Relaxed surfaces of La7Ir5 (C2/m)

Miller indices refer to the conventional cell with roughly a = 14.0 Å, b = 4.0 Å, c = 24.1 Å, beta = 106.0°. A slab's termination, or an adsorbate's site, needn't be the most stable one. Unless it was free, the lattice is the bulk crystal's, which may come from another functional.

A (001) slab (10 Ir and 14 La atoms), relaxed in r2SCAN+rVV10:
24
Lattice="3.9969 0 0 1.9985 7.0908 0 0 0 35.7504" pbc="T T F"
La 3.998 1.267 7.877
La 1.999 4.67 7.99
Ir 3.999 6.276 9.106
Ir 2 2.146 9.603
La 3.997 3.773 11.065
La 3.999 0.029 11.259
Ir 2 1.696 12.584
Ir 1.998 4.674 13.134
La 3.996 6.299 14.317
La 3.997 2.63 14.519
Ir 1.998 4.234 16.015
La 3.997 5.102 17.784
La 1.999 1.985 17.966
Ir 3.997 2.853 19.736
La 1.998 4.457 21.232
La 1.999 0.788 21.433
Ir 3.997 2.413 22.616
Ir 3.996 5.391 23.166
La 1.996 7.058 24.491
La 1.998 3.314 24.685
Ir 3.995 4.941 26.147
Ir 1.997 0.811 26.645
La 3.996 2.417 27.76
La 1.997 5.82 27.874

A (10-1) slab (20 Ir and 28 La atoms), relaxed in r2SCAN+rVV10 with the first 20 atoms held:
48
Lattice="3.9969 0 0 0 24.175 0 0 0 29.7567" pbc="T T F"
La 1.998 9.27 12.167
Ir 0 7.294 12.516
Ir 0 0.545 12.684
La 0 15.751 12.924
La 1.998 22.773 13.012
Ir 1.998 13.447 13.118
La 1.998 5.393 13.659
Ir 0 3.165 13.938
La 0 11.955 14.422
La 1.998 18.454 14.599
La 1.998 1.563 15.158
La 0 8.061 15.334
Ir 0 16.851 15.818
La 1.998 14.624 16.097
Ir 1.998 6.569 16.638
La 1.998 21.419 16.744
La 0 4.265 16.833
Ir 0 19.472 17.073
Ir 0 12.722 17.24
La 1.998 10.747 17.589
La 0 20.134 7.921
La 1.998 9.818 8.382
Ir 1.998 18.773 9.194
La 0 16.441 9.335
La 0 23.383 9.968
Ir 0 9.369 10.095
La 1.998 6.232 10.151
Ir 1.998 21.469 10.236
Ir 1.998 14.768 10.588
La 0 12.711 10.72
Ir 0 4.663 11.325
La 0 19.623 11.479
La 1.998 2.457 11.559
Ir 1.998 17.483 11.686
Ir 1.998 2.534 18.07
La 1.998 17.559 18.198
La 0 0.394 18.278
Ir 0 15.354 18.432
La 0 7.305 19.037
Ir 1.998 5.249 19.168
Ir 1.998 22.722 19.52
La 1.998 13.785 19.606
Ir 0 10.647 19.662
La 0 20.809 19.788
La 0 3.576 20.422
Ir 1.998 1.244 20.563
La 1.998 10.198 21.375
La 0 24.058 21.836

A (20-3) slab (20 Ir and 28 La atoms), relaxed in r2SCAN+rVV10 with the first 24 atoms held:
48
Lattice="3.9969 0 0 -1.9985 27.1154 0 0 0 30.0897" pbc="T T F"
La 1.998 13.703 12.068
La 1.998 5.654 12.479
Ir 0 7.934 12.867
La 1.998 1.481 12.973
Ir 0 3.625 13.194
La 0 24.529 13.407
Ir 1.998 26.497 13.576
La 0 19.951 13.864
La 0 15.868 14.357
Ir 1.998 18.094 14.644
La 0 11.741 14.832
Ir 1.998 13.741 14.988
Ir 0 5.958 15.101
La 1.998 7.958 15.257
Ir 0 1.605 15.446
La 1.998 3.831 15.733
La 0 26.864 16.226
Ir 1.998 20.318 16.514
La 0 22.285 16.682
Ir 1.998 16.074 16.896
La 0 18.219 17.117
Ir 1.998 11.765 17.222
La 0 14.045 17.61
La 0 5.996 18.022
La 1.998 23.343 7.847
La 1.998 19.493 8.336
Ir 0 21.695 8.715
La 1.998 15.645 8.784
Ir 0 17.515 9.11
Ir 0 24.014 10.401
La 1.998 25.933 10.621
Ir 0 19.783 10.871
Ir 0 15.523 11.227
La 1.998 21.916 11.167
La 1.998 9.42 11.747
La 1.998 17.747 11.661
La 0 10.279 18.343
La 0 1.952 18.428
Ir 1.998 4.176 18.863
La 1.998 24.899 18.923
Ir 0 27.032 19.219
La 1.998 20.882 19.468
Ir 0 22.801 19.689
Ir 1.998 2.184 20.98
La 0 4.055 21.306
Ir 0 25.12 21.375
La 0 0.206 21.753
La 1.998 23.471 22.242

A (312) slab (40 Ir and 56 La atoms), relaxed in r2SCAN+rVV10 with the first 48 atoms held:
96
Lattice="9.2857 0 0 -0.2549 25.4622 0 0 0 25.6776" pbc="T T F"
Ir 4.424 9.708 10.59
La 2.437 7.693 10.691
La 6.975 11.247 10.795
Ir 8.967 13.497 10.808
La 2.221 14.76 10.874
Ir 8.894 20.615 11.146
La 6.927 18.613 11.272
La 2.129 22.157 11.324
Ir 4.132 24.309 11.301
La 6.31 7.623 11.383
Ir 8.886 8.755 11.423
La 1.549 11.11 11.443
La 6.952 0.265 11.464
Ir 8.901 2.62 11.484
La 2.191 3.751 11.524
Ir 4.114 12.528 11.606
La 6.117 14.68 11.583
La 1.319 18.224 11.635
Ir 8.638 16.222 11.761
La 6.025 22.077 12.033
La 1.526 0.128 12.112
Ir 8.564 23.34 12.099
La 6.064 3.681 12.216
Ir 4.077 1.667 12.317
Ir 1.843 8.427 13.361
La 9.142 6.413 13.462
La 4.394 9.966 13.565
Ir 6.387 12.216 13.578
La 8.926 13.48 13.645
Ir 6.313 19.334 13.917
La 4.346 17.332 14.043
La 8.834 20.876 14.095
Ir 1.551 23.028 14.072
La 3.729 6.343 14.154
Ir 6.305 7.474 14.194
La 8.254 9.829 14.214
La 4.117 24.447 14.234
Ir 6.32 1.339 14.254
La 8.896 2.471 14.294
Ir 1.534 11.247 14.376
La 3.536 13.399 14.353
La 8.024 16.944 14.405
Ir 6.058 14.941 14.531
La 3.444 20.796 14.803
Ir 5.984 22.059 14.87
La 7.976 24.309 14.883
La 3.484 2.401 14.986
Ir 1.496 0.386 15.087
La 4.753 15.835 7.873
La 5.034 9.184 8.004
Ir 7.018 11.14 8.046
La 0.279 12.537 8.093
Ir 2.332 14.892 8.177
La 8.948 8.993 8.517
La 0.287 19.802 8.483
La 4.659 4.779 8.565
Ir 2.203 21.8 8.56
La 4.521 23.495 8.648
Ir 6.995 0.176 8.728
La 0.218 1.398 8.687
La 4.074 12.454 8.729
Ir 2.236 3.713 8.847
Ir 2.106 10.25 8.792
Ir 6.594 13.889 8.773
La 3.79 19.511 8.839
La 8.617 15.925 8.934
Ir 2.003 17.515 8.982
La 8.58 23.363 9.213
La 4.015 1.363 9.401
Ir 6.613 2.915 9.447
Ir 1.79 24.638 9.377
La 8.551 4.768 9.47
La 6.655 5.326 16.208
Ir 8.593 7.18 16.23
La 1.905 8.731 16.276
Ir 3.875 10.918 16.301
La 6.371 12.193 16.465
Ir 3.662 18.042 16.695
La 6.334 19.631 16.744
Ir 3.684 6.381 16.83
La 1.875 16.046 16.839
Ir 8.211 9.918 16.95
Ir 8.357 21.667 16.904
La 1.591 23.102 16.949
Ir 3.559 25.306 16.885
La 5.702 8.696 16.99
La 1.144 12.061 17.029
La 1.261 5.315 17.113
Ir 3.462 13.756 17.117
La 6.258 1.101 17.16
La 5.378 15.754 17.195
Ir 3.333 20.664 17.501
La 5.387 23.019 17.584
Ir 7.933 24.416 17.631
La 0.886 0.91 17.673
La 0.912 19.721 17.805

A (31-4) slab (40 Ir and 56 La atoms), relaxed in r2SCAN+rVV10 with the first 40 atoms held:
96
Lattice="9.2857 0 0 2.8326 24.3389 0 0 0 27.2161" pbc="T T F"
La 2.155 6.416 11.533
La 9.533 9.651 11.522
Ir 6.305 17.738 11.491
La 9.142 16.463 11.681
Ir 5.024 4.743 11.883
Ir 8.239 21.575 11.946
La 4.107 9.993 12.09
La 2.191 13.195 12.083
La 3.729 16.884 12.235
La 11.099 20.086 12.228
Ir 7.349 0.997 12.434
Ir 6.967 8.504 12.372
La 6.064 13.617 12.637
Ir 8.901 12.341 12.827
La 5.673 20.428 12.796
La 3.765 23.663 12.785
Ir 8.548 18.822 13.13
La 3.058 3.366 13.343
La 7.661 24.088 13.357
Ir 2.114 8.341 13.617
Ir 10.511 22.695 13.599
La 6.735 3.331 13.873
La 4.965 6.948 13.859
Ir 4.077 12.214 14.086
La 8.861 7.373 14.431
La 6.952 10.608 14.42
Ir 3.725 18.695 14.389
La 6.561 17.419 14.58
Ir 2.443 5.7 14.782
Ir 5.658 22.532 14.844
La 1.526 10.95 14.988
La 8.896 14.152 14.981
La 10.434 17.841 15.133
La 8.519 21.043 15.127
Ir 4.769 1.954 15.333
Ir 4.387 9.461 15.271
La 3.484 14.573 15.535
La 7.637 0.281 15.683
Ir 6.32 13.298 15.725
La 3.092 21.385 15.694
La 9.248 5.182 8.018
La 2.594 8.734 8.536
La 1.085 0.268 8.621
La 2.155 15.683 8.617
La 4.813 5.359 8.822
Ir 9.432 10.147 8.772
Ir 8.295 1.499 8.907
Ir 8.845 15.762 9.128
Ir 7.298 3.919 9.172
La 6.854 9.071 9.207
La 4.587 12.27 9.172
La 4.189 19.383 9.272
La 6.159 16.074 9.366
Ir 9.537 7.43 9.504
Ir 10.902 20.549 9.483
La 8.616 12.744 9.587
La 8.426 19.423 9.82
Ir 2.296 11.326 9.957
La 6.42 22.815 10.145
Ir 11.214 17.848 10.178
Ir 4.706 7.468 10.406
La 10.234 23.186 10.394
La 5.379 2.206 10.537
Ir 3.855 21.822 10.548
La 7.521 6.02 11.129
Ir 6.608 11.327 11.065
Ir 2.778 0.987 11.237
La 9.343 2.524 11.219
La 9.736 4.173 15.997
Ir 7.014 5.71 15.979
La 2.272 0.677 16.087
Ir 6.018 19.709 16.151
La 4.414 4.491 16.679
Ir 8.77 9.214 16.669
La 2.391 7.85 16.822
Ir 7.919 23.568 16.81
Ir 10.697 13.188 17.038
La 6.206 8.221 17.071
Ir 10.329 19.71 17.259
La 4.199 11.613 17.396
La 4.009 18.292 17.629
Ir 1.723 10.487 17.733
Ir 3.089 23.606 17.712
La 6.466 14.962 17.85
La 8.436 11.653 17.945
Ir 2.495 2.778 18.045
La 8.039 18.766 18.045
La 5.772 21.965 18.009
Ir 3.78 15.273 18.088
Ir 1.498 5.198 18.309
La 4.98 1.338 18.394
Ir 3.193 20.889 18.444
La 8.707 6.429 18.595
La 10.47 15.353 18.599
La 10.031 22.302 18.68
La 0.544 1.515 19.198

A (310) slab (40 Ir and 56 La atoms), relaxed in r2SCAN+rVV10:
96
Lattice="9.2857 0 0 3.8695 23.5616 0 0 0 28.0598" pbc="T T F"
La 5.621 23.195 7.956
La 3.105 9.407 8.405
La 9.725 19.634 8.492
Ir 7.4 18.469 8.903
Ir 6.843 21.114 9.033
Ir 9.997 8.425 9.063
La 5.408 16.182 9.21
La 8.025 6.21 9.294
La 7.121 9.709 9.256
La 4.372 19.669 9.277
Ir 2.817 14.972 9.462
Ir 5.564 5.164 9.605
Ir 11.644 17.726 9.619
Ir 5.065 7.87 9.689
La 10.172 12.945 9.749
La 9.143 16.283 9.862
La 3.278 2.954 10.009
Ir 1.024 1.194 10.093
La 2.511 6.348 10.127
La 4.68 12.888 10.331
Ir 7.218 14.043 10.306
La 7.322 2.929 10.492
Ir 9.808 4.193 10.528
La 12.08 22.87 10.798
La 6.542 22.62 11.276
La 10.067 9.252 11.626
Ir 4.781 17.733 11.636
La 7.296 19.031 11.588
Ir 7.326 8.654 11.765
Ir 4.463 20.667 11.953
La 4.542 9.318 12.129
Ir 9.557 13.951 12.233
La 2.778 15.543 12.177
La 11.217 19.053 12.152
La 5.486 5.756 12.284
Ir 2.915 4.262 12.443
La 7.506 11.981 12.633
Ir 9.222 16.903 12.704
La 6.641 15.52 12.768
La 0.798 2.23 12.875
Ir 2.613 7.288 12.898
La 9.378 5.8 12.984
Ir 7.562 0.646 13.089
Ir 4.756 13.08 13.218
Ir 7.363 3.576 13.319
La 2.229 12.099 13.478
La 4.858 2.28 13.62
La 9.531 22.184 13.829
La 3.876 21.973 14.231
La 4.679 18.316 14.439
La 7.309 8.497 14.582
Ir 11.461 17.019 14.741
Ir 4.782 7.515 14.842
Ir 11.262 19.949 14.971
La 9.445 14.796 15.076
Ir 6.925 13.307 15.162
La 8.74 18.365 15.185
La 2.897 5.076 15.292
Ir 9.601 3.693 15.355
La 2.032 8.615 15.427
Ir 6.623 16.333 15.616
Ir 9.267 6.645 15.827
La 4.052 14.839 15.776
La 7.607 1.542 15.908
La 6.76 5.052 15.883
La 4.996 11.277 15.931
Ir 8.944 23.49 16.107
Ir 2.212 11.942 16.295
Ir 4.757 2.862 16.424
La 8.757 11.343 16.434
La 2.242 1.565 16.472
La 6.866 21.537 16.784
La 10.613 21.287 17.262
Ir 9.016 16.402 17.532
La 11.501 17.666 17.568
La 4.858 7.707 17.729
Ir 2.319 6.552 17.753
La 7.026 14.247 17.932
Ir 8.514 19.401 17.967
La 6.26 17.641 18.051
La 9.68 4.312 18.198
La 8.652 7.65 18.311
Ir 7.18 2.869 18.441
Ir 4.472 12.726 18.371
Ir 3.973 15.432 18.454
Ir 6.721 5.624 18.598
La 5.166 0.926 18.783
La 4.13 4.414 18.849
La 2.416 10.886 18.804
La 10.798 14.385 18.766
Ir 8.826 12.17 18.997
Ir 6.564 23.043 19.027
Ir 2.138 2.127 19.157
La 9.099 0.962 19.568
La 6.433 11.189 19.655
La 7.787 20.962 20.104

A (40-5) slab (40 Ir and 56 La atoms), relaxed in r2SCAN+rVV10 with the first 66 atoms held:
96
Lattice="3.9969 0 0 -1.9985 50.8829 0 0 0 33.268" pbc="T T F"
Ir 0 39.582 12.127
La 1.998 41.892 12.241
La 1.998 1.942 12.35
Ir 0 4.098 12.315
Ir 1.998 14.355 12.895
La 0 12.35 12.978
La 1.998 37.93 13.221
Ir 1.998 50.812 13.198
La 0 48.839 13.264
Ir 1.998 21.067 13.628
La 0 23.04 13.562
La 1.998 33.949 13.606
La 1.998 8.645 13.849
Ir 0 6.641 13.931
La 0 44.347 14.262
Ir 1.998 16.898 14.511
La 0 19.054 14.476
La 1.998 29.987 14.585
Ir 0 32.296 14.699
Ir 0 2.359 14.791
La 1.998 4.604 14.811
La 0 40.351 15.236
Ir 1.998 12.659 15.348
Ir 1.998 42.596 15.256
La 0 14.968 15.462
Ir 0 28.057 15.536
La 1.998 25.902 15.571
La 1.998 0.608 15.785
Ir 1.998 38.314 16.116
La 0 36.31 16.198
La 0 11.006 16.441
Ir 0 23.889 16.419
La 1.998 21.915 16.485
La 0 7.025 16.827
Ir 1.998 45.026 16.849
La 0 47 16.783
La 1.998 32.605 17.07
Ir 0 30.6 17.152
La 1.998 17.423 17.483
Ir 1.998 40.857 17.732
La 0 43.013 17.697
La 0 3.063 17.806
Ir 1.998 5.373 17.92
Ir 0 26.318 18.012
La 1.998 28.563 18.032
La 1.998 13.428 18.457
Ir 0 15.673 18.477
Ir 1.998 36.618 18.569
La 0 38.928 18.683
Ir 1.998 1.134 18.757
La 1.998 49.861 18.792
La 1.998 24.568 19.006
Ir 0 11.391 19.337
La 1.998 9.386 19.419
Ir 0 47.848 19.64
La 0 34.966 19.662
La 1.998 45.875 19.706
La 1.998 20.076 20.004
La 0 30.985 20.047
Ir 0 18.103 20.07
La 0 5.681 20.29
Ir 1.998 3.677 20.373
La 1.998 16.09 20.918
Ir 0 13.934 20.953
La 0 27.023 21.027
Ir 1.998 29.333 21.141
La 1.998 47.008 7.874
La 1.998 43.227 8.783
Ir 0 45.465 8.915
La 1.998 39.43 9.701
Ir 0 41.339 9.777
La 1.998 9.787 10.232
Ir 0 47.966 10.339
La 1.998 49.898 10.335
La 0 20.081 11.096
Ir 0 43.817 11.267
La 1.998 45.967 11.33
La 1.998 5.865 11.463
Ir 0 9.056 11.824
La 0 16.195 12.002
Ir 1.998 18.546 12.155
Ir 0 50.369 21.113
La 0 1.836 21.266
Ir 0 8.975 21.444
La 1.998 12.166 21.805
La 0 22.948 21.938
Ir 1.998 25.098 22.001
La 1.998 48.834 22.173
La 0 19.017 22.933
Ir 1.998 20.948 22.929
La 1.998 8.244 23.036
Ir 1.998 27.575 23.491
La 0 29.485 23.567
Ir 1.998 23.45 24.353
La 0 25.688 24.485
La 0 21.907 25.394

A (10-2) slab (20 Ir and 28 La atoms), relaxed in r2SCAN+rVV10 with the first 24 atoms held:
48
Lattice="3.9969 0 0 0 31.4105 0 0 0 30.9817" pbc="T T F"
La 1.998 15.201 13.038
La 1.998 19.343 13.365
Ir 0 17.134 13.575
La 1.998 23.444 13.667
Ir 0 21.472 14.075
La 1.998 28.025 14.1
La 1.998 0.689 14.456
Ir 0 29.923 14.644
La 1.998 4.879 14.775
Ir 0 2.751 15.086
La 1.998 8.95 15.062
Ir 0 14.765 15.388
Ir 0 7.042 15.594
La 1.998 12.857 15.92
Ir 0 19.056 15.896
La 1.998 16.928 16.207
Ir 0 23.294 16.338
La 1.998 21.118 16.526
Ir 0 0.335 16.907
La 1.998 25.193 16.882
La 1.998 29.773 17.315
Ir 0 4.673 17.406
La 1.998 2.464 17.617
La 1.998 6.606 17.944
La 0 20.253 7.777
La 0 24.087 8.16
La 0 27.948 8.425
Ir 1.998 21.972 8.531
Ir 1.998 26.157 8.954
Ir 1.998 19.604 10.184
La 0 17.691 10.613
Ir 1.998 23.859 10.692
La 0 21.7 11.074
Ir 1.998 28.101 11.056
La 0 25.893 11.404
La 0 29.944 11.642
La 0 23.274 19.34
La 0 27.324 19.578
La 0 0.107 19.908
Ir 1.998 25.116 19.926
Ir 1.998 29.359 20.289
La 0 4.116 20.369
Ir 1.998 2.203 20.797
Ir 1.998 27.06 22.028
Ir 1.998 31.245 22.45
La 0 25.269 22.556
La 0 29.131 22.822
La 0 1.554 23.205

A (51-2) slab (50 Ir and 70 La atoms), relaxed in r2SCAN+rVV10 with the first 30 atoms held:
120
Lattice="12.2526 0 0 1.6287 23.1413 0 0 0 25.8101" pbc="T T F"
La 8.884 12.414 11.045
La 1.374 15.691 10.987
La 10.983 22.581 11.059
La 2.169 22.312 12.44
La 10.15 6.062 12.513
La 2.64 9.338 12.454
La 5.411 2.832 12.581
La 4.951 15.758 12.58
La 9.717 19.063 12.555
La 12.471 12.561 12.657
Ir 7.987 3.996 12.816
Ir 12.735 7.533 12.777
Ir 12.28 20.527 12.786
Ir 5.441 8.044 12.885
Ir 2.823 13.592 12.925
Ir 7.548 17.102 12.853
Ir 8.237 1.109 13.024
Ir 0.717 4.535 12.958
Ir 7.782 14.103 13.033
Ir 12.529 17.64 12.994
La 3.313 5.878 13.231
La 8.046 9.076 13.153
La 2.853 18.805 13.229
La 10.8 2.573 13.255
La 10.367 15.575 13.297
La 5.624 12.298 13.356
La 7.724 22.466 13.37
La 6.89 5.946 14.823
La 11.633 9.222 14.765
La 11.162 22.196 14.751
La 5.358 6.816 7.612
La 9.314 10.007 7.74
La 1.011 3.861 7.77
La 7.009 13.232 7.884
La 2.146 8.681 8.04
La 11.552 15.795 8.076
La 3.871 19.113 8.062
Ir 2.899 5.655 8.281
Ir 11.789 8.86 8.408
Ir 9.569 12.929 8.396
Ir 1.965 17.192 8.381
Ir 7.345 5.005 8.537
Ir 7.496 8.099 8.506
Ir 6.622 17.549 8.543
La 4.868 3.385 8.639
La 9.933 6.366 8.552
La 12.242 12.146 8.623
Ir 1.859 14.264 8.603
La 8.881 19.018 8.623
La 7.706 22.906 8.633
La 4.392 15.671 8.76
La 2.327 22.999 8.799
Ir 3.353 1.072 9.022
Ir 11.496 4.143 10.037
La 8.818 3.075 10.079
La 5.874 9.703 10.135
La 12.842 19.112 10.145
Ir 3.781 7.692 10.196
La 3.291 12.535 10.273
La 8.156 15.795 10.285
Ir 10.677 17.191 10.286
Ir 3.142 20.552 10.346
La 1.033 6.285 10.377
Ir 6.041 13.331 10.411
Ir 8.16 21.149 10.526
Ir 11.657 1.381 10.611
Ir 11.075 14.177 10.581
Ir 3.942 4.881 10.74
Ir 8.868 8.187 10.737
Ir 3.543 17.706 10.734
La 5.262 22.223 10.877
La 6.598 6.07 11.019
La 6.141 18.886 10.967
La 1.964 2.686 11.079
La 11.297 9.386 11.056
La 6.301 18.95 14.731
La 2.124 2.751 14.843
La 9.22 12.25 14.754
La 1.666 15.566 14.791
La 4.631 22.555 14.933
Ir 4.721 3.931 15.076
Ir 11.649 13.45 15.073
Ir 4.323 16.756 15.07
Ir 9.442 7.46 15.229
Ir 8.86 20.255 15.199
Ir 0.104 0.487 15.284
Ir 2.223 8.305 15.399
La 7.231 15.351 15.433
Ir 5.123 1.085 15.464
Ir 9.84 4.445 15.524
La 12.361 5.842 15.525
La 4.974 9.101 15.537
Ir 4.483 13.944 15.614
La 7.675 2.524 15.665
La 2.39 11.934 15.675
La 11.699 18.561 15.731
Ir 9.021 17.493 15.773
Ir 4.912 20.564 16.788
La 7.566 21.779 17.012
La 3.873 5.965 17.05
La 11.636 2.618 17.187
Ir 6.405 7.373 17.207
La 8.274 9.49 17.187
La 3.396 18.252 17.171
La 2.187 21.872 17.177
Ir 1.643 4.087 17.267
Ir 13.021 13.538 17.304
La 10.584 15.27 17.258
Ir 13.172 16.632 17.273
Ir 6.299 4.445 17.429
Ir 10.948 8.707 17.414
Ir 8.728 12.776 17.402
Ir 5.366 15.981 17.529
La 4.393 2.524 17.748
La 8.965 5.842 17.734
La 6.119 12.955 17.77
La 1.256 8.404 17.927
La 7.253 17.776 18.04
La 11.202 11.63 18.07
La 2.906 14.82 18.199

A (114) slab (40 Ir and 56 La atoms), relaxed in r2SCAN+rVV10 with the first 39 atoms held:
96
Lattice="7.3671 0 0 -2.4898 28.8772 0 0 0 28.4988" pbc="T T F"
Ir -1.678 19.779 11.947
Ir 1.093 28.766 11.872
La -0.347 26.209 12.043
La 3.596 17.708 12.253
Ir 4.927 24.138 12.349
Ir 2.156 15.151 12.424
La 3.533 21.716 12.638
La 0.006 13.184 12.789
Ir 6.002 10.453 12.854
La -0.231 16.93 12.917
La 4.614 4.779 13.303
La 3.839 8.739 13.402
Ir 5.02 15.103 13.397
La 3.593 12.46 13.509
Ir 3.193 2.344 13.574
Ir 1.462 10.388 13.801
La 1.062 0.273 13.866
La 0.816 3.994 13.973
Ir 4.512 26.507 13.978
La 0.041 7.954 14.072
Ir 6.02 2.279 14.521
La 2.395 24.68 14.458
La 2.159 28.426 14.587
La -1.368 19.894 14.737
Ir 4.605 17.472 15.026
Ir 0.009 26.459 14.951
La -1.431 23.902 15.122
La 2.511 15.401 15.332
Ir 3.843 21.831 15.428
Ir 1.071 12.844 15.503
La 2.448 19.409 15.717
Ir 4.918 8.147 15.933
La 6.289 10.878 15.868
La 6.052 14.623 15.996
La 3.529 2.472 16.382
La 2.754 6.432 16.482
Ir 3.936 12.796 16.476
La 2.508 10.154 16.588
Ir 2.109 0.038 16.653
Ir 1.718 1.801 8.16
La 7.037 0.075 8.261
La 6.714 3.664 8.399
La 0.409 24.355 8.443
Ir 4.687 2.058 8.855
Ir -0.74 22.035 9.003
La 0.682 28.391 9.033
La 4.691 19.74 9.251
Ir -1.36 26.238 9.307
Ir 3.145 17.472 9.541
La 4.483 23.873 9.575
La 1.082 15.42 9.716
La 0.862 19.153 9.756
Ir -0.302 12.858 10.046
La 4.897 11.169 10.243
Ir -1.175 17.412 10.269
Ir 4.397 4.556 10.404
La 4.752 14.786 10.421
La 5.796 6.864 10.495
La 2.134 6.121 10.55
La 2.169 2.526 10.802
Ir 2.608 12.81 10.793
Ir -1.764 28.742 10.922
La 1.156 10.412 10.968
Ir -0.082 4.603 11.244
La 3.486 26.918 11.382
La 5.776 1.791 11.479
La -0.285 22.205 11.677
La 6.265 5.547 16.89
La 4.845 26.825 16.936
Ir 0.411 7.975 17.003
La 7.073 1.691 17.086
Ir 3.352 24.061 17.186
Ir 2.458 28.773 17.528
La 1.095 26.022 17.642
La 4.998 17.615 17.805
La 1.249 22.336 17.798
La 4.882 21.608 18.044
Ir 3.52 15.26 18.065
Ir -1.085 24.007 18.059
La 1.521 13.138 18.335
Ir 2.829 19.472 18.416
Ir 0.018 10.644 18.555
La 5.349 8.682 18.852
La 1.701 17.144 18.91
Ir 3.936 5.964 18.968
La 5.072 12.38 19.114
Ir 2.93 10.64 19.276
La 2.513 0.057 19.457
La 1.693 4.419 19.457
Ir -0.318 6.214 19.506
Ir -1.434 26.496 19.56
La 1.648 8.229 19.741
La 3.892 24.822 19.98
La 3.596 28.368 20.135
Ir 1.551 26.672 20.323
La 5.33 4.455 20.602

A (11-2) slab (30 Ir and 42 La atoms), relaxed in r2SCAN+rVV10 with the first 26 atoms held:
72
Lattice="7.3671 0 0 -1.6282 23.8217 0 0 0 26.5305" pbc="T T F"
La 2.754 14.585 11.246
La 0.816 11.1 11.553
La 5.733 7.838 11.655
La 3.227 4.466 11.769
La 0.824 1.159 11.897
La 3.884 21.243 12.051
La 1.424 17.949 12.159
La 6.324 14.609 12.277
Ir 3.193 9.75 12.58
Ir 0.719 6.155 12.759
Ir 1.352 23.222 12.962
Ir -1.097 19.738 13.12
Ir 6.02 10.443 13.228
Ir 3.833 16.175 13.302
Ir 3.583 6.879 13.41
Ir 1.134 3.396 13.568
Ir 1.767 20.462 13.772
Ir -0.707 16.868 13.95
La 3.529 12.008 14.254
La 1.062 8.668 14.371
La 5.97 5.374 14.479
La 3.29 1.636 14.634
La -0.741 22.151 14.761
La 4.12 18.779 14.875
La 1.67 15.517 14.978
La -0.268 12.032 15.285
La 2.164 9.943 7.936
La 3.659 4.032 8.001
La 6.768 7 8.044
La 2.101 0.005 8.253
La 5.286 20.171 8.413
La -0.37 14.173 8.49
La 2.457 17.22 8.502
Ir 4.375 8.882 9.081
Ir 1.716 5.339 9.244
Ir 2.296 22.214 9.271
Ir -0.139 9.402 9.386
Ir 0.042 18.888 9.508
Ir 4.666 6.049 9.571
Ir 4.973 15.201 9.749
Ir 2.21 2.367 9.761
Ir 2.943 19.607 9.796
Ir 0.443 16.143 10.087
La 4.681 11.208 10.473
La 6.981 4.349 10.661
La 2.113 7.771 10.701
La 4.405 0.652 10.778
La 5.203 17.852 11.136
La 0.324 21.268 11.111
La 2.162 5.349 15.419
La 4.65 8.766 15.395
La 7.077 2.144 15.753
La 0.373 18.846 15.829
La 2.872 22.268 15.87
La 5.172 15.409 16.058
Ir 2.044 10.474 16.444
Ir -0.457 7.01 16.734
Ir 1.904 0.428 16.77
Ir 4.88 11.416 16.781
Ir 2.445 7.729 17.023
Ir 5.187 20.568 16.959
Ir 2.625 17.215 17.144
Ir 0.19 4.403 17.259
Ir 0.77 21.278 17.286
Ir 5.478 17.735 17.45
La 0.029 9.397 18.029
La 2.856 12.445 18.04
La 4.567 6.446 18.118
La 2.013 2.791 18.277
La 3.086 19.617 18.487
La -1.173 22.585 18.529
La 0.322 16.674 18.594

A (20-1) slab (20 Ir and 28 La atoms), relaxed in r2SCAN+rVV10 with the first 22 atoms held:
48
Lattice="3.9969 0 0 1.9985 23.1123 0 0 0 29.8371" pbc="T T F"
Ir 1.998 1.866 12.051
La 3.997 19.774 12.308
La 1.998 9.829 12.38
Ir 1.998 4.739 12.482
Ir 1.998 14.844 12.835
La 3.997 0.101 12.936
Ir 1.998 17.83 13.241
La 3.997 13.058 13.748
La 3.997 3.565 14.117
Ir 3.997 8.786 14.064
La 1.998 6.64 14.926
La 3.997 16.475 14.911
La 1.998 19.55 15.72
Ir 1.998 14.329 15.773
La 1.998 10.056 16.089
Ir 3.997 5.284 16.596
La 1.998 23.014 16.901
Ir 3.997 8.27 17.002
Ir 3.997 18.375 17.355
La 1.998 3.341 17.53
La 3.997 13.285 17.457
Ir 3.997 21.249 17.786
La 1.998 16.079 7.978
La 3.997 19.535 8.702
La 3.997 9.572 8.803
Ir 3.997 14.385 8.821
Ir 1.998 5.517 9.862
Ir 1.998 8.185 9.909
La 3.997 23.068 9.889
Ir 1.998 18.277 10.129
La 3.997 3.562 10.224
La 1.998 13.151 10.348
Ir 1.998 21.235 10.629
La 3.997 16.303 11.195
La 3.997 6.792 11.653
La 1.998 16.322 18.184
La 1.998 6.812 18.642
Ir 3.997 1.88 19.208
La 3.997 9.964 19.49
La 1.998 19.552 19.613
Ir 3.997 4.838 19.709
La 1.998 0.047 19.948
Ir 3.997 14.93 19.928
Ir 3.997 17.597 19.975
Ir 1.998 8.73 21.016
La 1.998 13.543 21.034
La 1.998 3.58 21.135
La 3.997 7.036 21.859
